Relaxed structures from a DFT study of an O vacancy near the interface of amorphous Al2O3 on amorphous In3GaZn2O8

They can include metastable forms and reference structures, such as a clean host or a free molecule. Learned potentials proposed many of the starting structures, and made any amorphous part.

A periodic cell (Al104Ga20In60O315Zn40, charge +2), relaxed in HSE06:
539
Lattice="11 11 0 -11 11 0 0 0 26.1985" pbc="T T T"
O -3.435 9.505 0.219
O 7.551 9.509 0.155
O 0.337 10.053 0.184
O 0.369 21.046 0.196
In -2.763 14.534 0.424
In -2.795 3.527 0.462
O 5.557 7.255 0.611
In 2.663 3.747 0.673
O -5.426 7.245 0.684
In 2.596 14.773 0.696
Zn -4.003 11.277 0.778
Zn 6.938 11.251 0.783
Zn 3.576 11.358 0.766
Zn -7.185 11.315 0.901
Ga -5.223 16.375 1.029
O -1.689 5.123 1.052
Ga -5.233 5.356 1.067
In 3.469 7.486 1.09
O 1.303 7.692 1.112
In -1.615 9.071 1.074
O -4.988 14.183 1.091
O 5.989 14.156 1.13
O -1.73 16.15 1.069
In 3.494 18.463 1.131
In -1.667 20.027 1.087
O 1.322 18.697 1.164
O 3.914 5.251 1.412
In 0.157 5.966 1.41
O 3.902 16.239 1.438
In 0.115 16.992 1.433
Zn 0.017 2.506 1.644
Zn 0.059 13.402 1.598
O 3.266 9.678 1.731
O -1.818 13.236 1.707
O -1.843 2.249 1.755
O -7.713 9.655 1.786
Zn 1.329 9.709 1.938
O 3.304 13.031 1.928
O -7.651 13.059 1.961
Zn 1.352 20.627 1.986
O 1.089 4.004 2.27
O 1.055 14.962 2.274
O -1.515 7.482 2.398
O 5.887 11.117 2.421
O -5.16 11.182 2.36
O -1.551 18.476 2.437
O -10.129 11.819 2.511
O -2.136 10.487 2.58
O 8.87 10.472 2.553
O 0.874 11.786 2.569
Zn -2.48 5.721 2.734
O -4.421 5.655 2.762
In 5.368 13.113 2.785
In -5.59 13.187 2.772
O -4.465 16.681 2.759
Zn -2.52 16.703 2.759
O 3.919 7.284 3.14
O -7.084 7.242 3.19
Zn 4.177 5.199 3.425
Ga 10.349 11.096 3.439
Zn 4.142 16.165 3.444
Ga -0.663 11.074 3.503
Ga -8.644 12.519 3.464
Ga 2.357 12.522 3.484
Zn -2.097 13.684 3.548
Zn -2.117 2.699 3.595
O 0.599 6.502 3.617
In -6.763 9.395 3.644
O 0.268 9.433 3.631
In 4.283 9.447 3.562
O 0.568 17.483 3.62
O 0.262 20.446 3.639
O -1.52 4.479 4.043
O -3.818 12.942 3.963
O 7.166 12.941 3.972
O -1.55 15.467 4.043
Ga -0.772 7.732 4.106
In -3.743 10.698 4.143
Ga -0.793 18.721 4.136
O -4.85 8.931 4.157
O 6.149 8.932 4.207
In 7.281 10.691 4.169
O -6.228 14.529 4.202
O 4.758 14.502 4.191
In 0.682 4.446 4.326
Zn 2.342 7.103 4.306
O -7.532 11.292 4.318
O 3.567 11.351 4.283
In 0.655 15.411 4.322
Zn 2.306 18.071 4.326
O -0.965 1.424 4.617
In -4.537 6.903 4.575
In 6.462 6.911 4.609
O -0.945 12.457 4.626
O 2.702 5.267 4.836
O 2.67 16.241 4.84
O 1.78 2.574 4.863
O 1.783 13.561 4.893
O -2.435 7.137 4.993
O -2.442 18.122 5.028
O 2.966 8.709 5.231
O -8.068 8.658 5.27
Zn 1.203 9.485 5.387
Zn 1.187 20.491 5.39
O 8.803 10.137 5.635
O -2.189 10.167 5.601
In -4.673 13.862 5.637
In 6.33 13.888 5.633
O -4.108 4.992 5.683
O -4.126 15.981 5.694
O -0.151 8.105 5.894
O -0.143 19.084 5.901
O -4.668 11.465 5.987
Zn 4.369 11.507 6.044
O 6.391 11.5 6.03
In -2.01 4.972 6.071
Zn -6.683 11.479 6.053
In -2.027 15.956 6.076
In 3.142 3.861 6.203
In 3.126 14.869 6.227
O 0.14 4.858 6.306
O -5.79 6.949 6.264
O 5.19 6.941 6.283
O 0.12 15.838 6.297
Zn 1.171 1.565 6.482
In -1.826 12.026 6.501
In 9.136 12.011 6.502
Zn 1.175 12.595 6.543
O -6.475 13.364 6.607
O 4.535 13.388 6.619
O -2.871 2.941 6.778
In -2.114 8.4 6.824
O -2.88 13.921 6.77
O -9.819 10.643 6.886
O 1.158 10.661 6.869
In -2.101 19.387 6.878
Zn 0.396 6.584 7.063
In -7.104 8.211 7.146
In 3.915 8.27 7.115
Zn 0.383 17.556 7.074
Zn -5.105 5.476 7.31
Zn -5.138 16.452 7.311
O -0.399 2.032 7.429
O -0.396 13.037 7.505
O -1.634 6.421 7.643
O -6.676 10.253 7.618
O 4.348 10.299 7.612
O 2.137 2.793 7.727
O -1.649 17.383 7.656
O 2.138 13.829 7.772
O 1.803 7.776 7.852
O 1.801 18.721 7.888
O -3.798 8.739 7.986
O 7.183 8.747 8.002
In -4.55 10.744 7.999
In 6.478 10.769 8.037
O 4.179 4.682 8.082
O 4.194 15.72 8.063
Ga 0.933 9.47 8.218
Ga 0.936 20.431 8.213
O -2.629 11.543 8.422
O 8.393 11.571 8.472
In -6.991 13.504 8.691
In 4.032 13.543 8.699
O -0.802 20.054 8.744
O -0.807 9.152 8.818
O -4.146 4.83 8.926
O -5.041 12.693 8.933
In -3.212 13.743 8.867
In 7.805 13.802 8.877
O -4.179 15.798 8.932
In 0.369 2.964 9.039
O 5.98 12.726 8.96
In 0.357 14.002 9.121
O -6.596 7.973 9.23
O 4.372 8.04 9.227
Zn -2.347 5.616 9.254
Zn -2.368 16.575 9.263
O -1.499 3.876 9.758
Zn 2.321 7.537 9.787
O -9.174 9.618 9.831
O 1.847 9.66 9.818
In -7.042 10.062 9.842
In 3.977 10.129 9.826
O -1.581 14.823 9.758
In -4.436 8.138 9.871
In 6.553 8.143 9.886
Zn 2.212 18.485 9.85
In 4.857 5.172 10.036
O -7.712 12.037 9.988
O 3.289 12.085 9.988
In 4.776 16.263 10.021
O -4.936 10.16 10.193
O 6.081 10.168 10.227
In -1.726 11.071 10.219
O -0.106 1.314 10.33
In 9.219 11.177 10.319
Ga -0.882 19.053 10.326
O 1.761 3.679 10.377
O -2.488 7.201 10.438
Ga -0.839 8.058 10.353
O -0.124 12.299 10.354
O 1.742 14.771 10.431
O -2.522 18.18 10.421
O 0.562 6.933 10.608
Zn -9.473 11.411 10.646
Zn 1.535 11.446 10.634
O -6.404 14.241 10.717
O 4.582 14.313 10.702
O 0.478 17.909 10.694
Zn -5.054 12.611 10.934
O -3.042 12.662 10.916
O 7.989 12.819 10.944
O 3.214 6.29 11.027
Zn 5.971 12.786 10.955
O -5.005 6.514 11.145
O 5.99 6.497 11.149
O 3.165 17.305 11.067
O -1.199 20.523 11.51
O -1.125 9.494 11.567
Ga -8.022 13.751 11.553
Ga 2.958 13.808 11.552
In 1.425 5.281 11.681
In -1.692 3.134 11.904
In -1.825 13.979 11.916
In 1.358 16.313 11.906
O -7.311 9.498 11.994
O 3.685 9.513 11.961
Zn -3.173 6.43 12.18
Zn -3.166 17.389 12.162
In -6.539 7.463 12.291
In 4.452 7.475 12.264
O -8.903 12.305 12.304
O 2.095 12.329 12.3
O -0.217 14.99 12.547
O -0.189 4.384 12.639
O -3.042 4.579 12.673
O 6.16 8.556 12.715
Zn 5.522 10.362 12.685
O -5.712 12.202 12.692
O 5.308 12.247 12.661
O -3.081 15.548 12.708
O 2.794 4.102 12.814
O -4.813 8.557 12.75
Zn -5.537 10.323 12.759
O 2.85 15.098 12.86
O -0.957 1.523 13.248
Ga -1.107 8.915 13.343
O -1.007 12.394 13.304
Ga -1.116 19.937 13.284
In 2.357 9.408 13.512
O -2.368 18.584 13.505
Ga 0.858 1.421 13.606
O -2.362 7.577 13.565
In -8.584 9.391 13.625
Ga 0.813 12.472 13.553
O 0.571 19.338 13.736
O 0.584 8.219 13.771
O 3.341 7.622 13.986
O 3.369 18.49 13.99
O 0.874 16.641 14.079
Ga 5.891 13.031 14.185
O 5.655 14.875 14.234
Al -3.528 4.206 14.32
Ga -5.14 12.912 14.265
O -5.446 14.768 14.256
Al -3.683 15.155 14.305
Al -0.047 15.19 14.28
Al 0.03 4.234 14.368
Zn 3.712 4.303 14.407
O 1.285 10.874 14.444
Zn 3.821 15.452 14.377
O -9.7 10.903 14.526
O -3.344 13.396 14.486
O 7.694 13.418 14.479
In -3.923 8.57 14.614
In 7.082 8.56 14.569
O 6.396 10.537 14.599
O -4.677 10.546 14.7
O 0.902 2.788 14.809
O 1.192 5.465 14.785
O -1.578 9.923 14.841
O 9.379 9.952 14.77
O 0.925 13.814 14.789
Al 0.695 18.077 14.986
Al 0.735 7.105 15.148
O -1.533 4.461 15.203
In -1.857 12.097 15.208
In 9.17 12.107 15.169
O -1.475 15.42 15.323
O -3.743 5.663 15.407
O -3.778 16.585 15.435
O -7.95 9.367 15.685
O 3.974 5.752 15.813
Al -7.394 7.62 15.833
Al 3.639 7.556 15.767
O 3.113 9.476 15.845
O -5.416 7.68 15.928
O 5.575 7.666 15.882
O 5.261 12.585 15.921
O 4.017 16.759 15.892
O -0.865 18.25 15.858
Al -2.081 5.972 16.034
O -0.844 7.264 15.955
O -5.773 12.579 16.038
Al -2.096 16.968 16.027
Al 1.672 10.558 16.137
Al -9.191 10.502 16.222
Al 6.238 11.125 16.224
O 1.893 17.89 16.233
O 2.95 3.512 16.294
O 2.997 14.508 16.287
Al -1.307 19.968 16.252
Al 5.67 5.849 16.425
Al -5.276 5.854 16.406
O 1.95 7.122 16.4
Al -1.303 8.985 16.355
Al -4.847 11.084 16.357
Al 2.177 5.213 16.501
Al 1.177 2.593 16.604
O -2.989 8.498 16.626
O 8.007 8.464 16.57
Al 1.23 13.623 16.576
O -0.667 2.013 16.736
O -0.634 13.046 16.724
Al 2.36 16.187 16.682
O -3.137 11.402 16.778
O 7.89 11.407 16.77
O -8.921 12.108 16.842
O 2.045 12.079 16.846
O 0.242 20.691 16.837
O 0.267 9.736 16.909
Al -6.552 13.867 17.032
Al 4.525 13.863 16.955
O 0.656 15.334 17.013
O 0.527 4.283 17.058
O 5.686 15.192 17.243
Al -1.276 3.604 17.329
O 5.54 9.908 17.276
Al -1.241 14.661 17.261
O -5.374 15.207 17.316
O -5.535 9.858 17.408
Al -4.531 8.271 17.491
Al 6.47 8.305 17.493
Al 3.874 9.503 17.478
O -2.159 5.197 17.625
O -2.152 16.246 17.652
O -7.169 7.75 17.843
O 3.947 7.803 17.811
O 7.99 13.911 17.794
O -2.996 13.959 17.775
O -4.44 6.432 17.962
O -4.464 17.475 17.979
Al -3.794 4.467 18.137
Al -3.793 15.51 18.13
O -8.466 10.229 18.181
O 2.452 5.32 18.282
Al -6.967 9.403 18.315
O 2.626 10.259 18.344
Al -3.01 12.299 18.282
Al 7.925 12.257 18.314
O 4.173 13.014 18.436
O 2.532 16.309 18.433
O -6.863 12.993 18.571
Al 0.734 20.59 18.553
O 1.351 2.567 18.692
Al 2.636 7.001 18.71
Al 0.84 9.654 18.661
Al -8.56 12.094 18.695
Al 2.53 12.1 18.722
O 1.424 13.579 18.705
Al 2.646 17.979 18.903
Al 1.045 4.391 18.991
Al 1.067 15.393 19.036
O 1.277 8.02 19.103
O -4.462 11.689 19.096
O 6.461 11.668 19.121
O -0.803 14.532 19.111
O 1.267 19.021 19.103
O -0.873 3.506 19.156
O -4.243 8.573 19.237
O 6.867 8.664 19.221
O -0.878 9.151 19.221
O -0.918 20.104 19.236
O -10.333 11.225 19.31
O -1.66 11.935 19.345
O 0.006 5.783 19.419
O 9.228 11.877 19.443
O 0.025 16.794 19.405
Al -0.22 1.875 19.489
O 0.79 11.243 19.523
Al -0.118 12.895 19.485
Al -3.84 6.842 19.684
Al -3.808 17.917 19.698
O -3.574 4.812 19.876
Al -1.62 5.089 19.861
Al -0.377 7.478 19.856
Al -5.711 12.692 19.885
O -3.618 15.859 19.878
Al -1.589 16.09 19.861
Al -0.365 18.464 19.891
O -2.12 6.868 19.971
Al 5.039 12.63 19.96
O -2.101 17.851 20.018
O -6.551 9.438 20.103
Al 6.406 10.167 20.206
Al -1.554 10.401 20.232
Al -4.686 10.03 20.251
Al 9.433 10.32 20.305
O 3.326 6.7 20.356
O 3.319 11.93 20.422
O -8.157 11.829 20.52
O 3.345 17.848 20.516
O 4.83 9.326 20.633
O 1.785 4.239 20.803
O -5.136 6.474 20.864
O 5.81 13.957 20.946
O 1.803 15.326 20.855
O 5.949 6.608 20.993
O -3.086 10.303 21.017
O -5.022 13.921 20.974
Al 4.548 7.679 21.142
Al -9.872 11.177 21.06
O 0.406 1.841 21.213
O 7.916 10.121 21.224
O -5.602 11.498 21.248
O 0.454 12.924 21.22
Al -6.25 7.835 21.254
O 5.582 11.514 21.344
Al -4.869 15.744 21.341
Al 6.061 15.731 21.335
Al 0.966 11.202 21.421
Al 2.838 5.456 21.512
O 2.097 9.812 21.526
Al -7.282 10.56 21.456
Al 3.802 10.55 21.469
O -1.227 4.707 21.555
O 0.078 7.495 21.578
O -8.948 9.762 21.602
O -1.207 15.678 21.559
Al 2.89 16.529 21.588
O 0.147 18.428 21.59
O -0.434 21.417 21.636
O -0.597 10.435 21.689
O -4.915 8.905 21.89
Al 1.298 3.065 22.03
O 4.305 4.625 22.135
Al 1.348 14.123 22.059
O 4.304 15.67 22.219
Al -4.503 12.722 22.336
Al 6.396 12.828 22.315
Al 0.017 5.79 22.429
Al 1.63 8.156 22.353
Al 1.698 19.103 22.384
Al 0.067 16.765 22.463
O 3.57 8.082 22.576
O -7.388 8.188 22.614
Al -3.506 9.642 22.598
O 8.042 13.479 22.643
O 1.785 6.262 22.676
O -2.836 13.346 22.701
O -3.89 4.979 22.838
O -3.834 15.905 22.839
O 1.838 17.264 22.789
Al -2.23 4.277 22.946
Al 8.181 10.269 22.986
O -8.313 13.451 23.038
O 2.732 13.494 23.028
Al -2.169 15.188 22.963
O 0.532 4.015 23.27
O -7.09 10.942 23.274
O 3.928 10.938 23.256
O 0.559 15.042 23.294
O -2.088 8.965 23.418
Al -0.588 10.032 23.384
O -4.124 11.123 23.433
O 1.008 11.438 23.381
Al -0.296 21.083 23.372
O 6.804 11.194 23.517
Al -6.906 14.47 23.497
O -1.825 19.918 23.456
Al 4.075 14.531 23.564
O -1.29 5.944 23.668
O -5.456 13.463 23.659
O 5.521 13.53 23.71
O -1.233 16.894 23.715
O 0.693 8.817 23.826
O -10.063 11.371 23.837
Al 2.621 11.915 23.848
O 9.374 11.304 23.903
Al -8.379 11.906 23.929
O 0.811 19.74 23.866
O 4.968 6.345 24.177
Al 4.077 7.796 24.212
Al -6.904 7.855 24.247
Al 8.532 12.798 24.2
Al -4.496 5.798 24.292
O -6.089 6.359 24.255
Al -5.652 10.778 24.307
Al 5.315 10.771 24.332
Al -2.35 12.664 24.27
Al -4.434 16.793 24.258
Al -1.823 7.44 24.36
Al -1.738 18.418 24.372
O -1.175 11.358 24.524
O -1.701 3.451 24.572
O -1.656 14.41 24.605
O 5.319 9.051 24.701
O -3.508 7.184 24.816
O -5.663 9.085 24.789
O -3.457 18.192 24.769
Al 0.068 3.758 24.931
Al 0.089 14.834 24.956
O 2.756 8.009 25.328
Al 0.521 11.587 25.334
O -6.974 14.429 25.288
O 3.966 14.407 25.347
O 2.804 19.039 25.405
O 2.333 11.609 25.518
Al 0.958 8.402 25.595
Al -10.187 11.589 25.638
O -3.524 12.822 25.595
O 7.447 12.837 25.612
Al -5.328 13.553 25.554
Al 5.634 13.56 25.594
O -4.322 15.726 25.648
Al 1.001 19.358 25.626
O -4.362 4.707 25.671
O -0.798 7.787 25.744
Al 6.51 8.25 25.748
O -8.45 11.806 25.679
Al -4.491 8.26 25.832
O -5.766 11.746 25.783
O 5.155 11.742 25.81
O 0.421 13.302 25.837
O -0.762 18.753 25.812
O 0.253 2.221 25.872
O 1.045 4.813 25.948
O 1.025 15.922 25.975
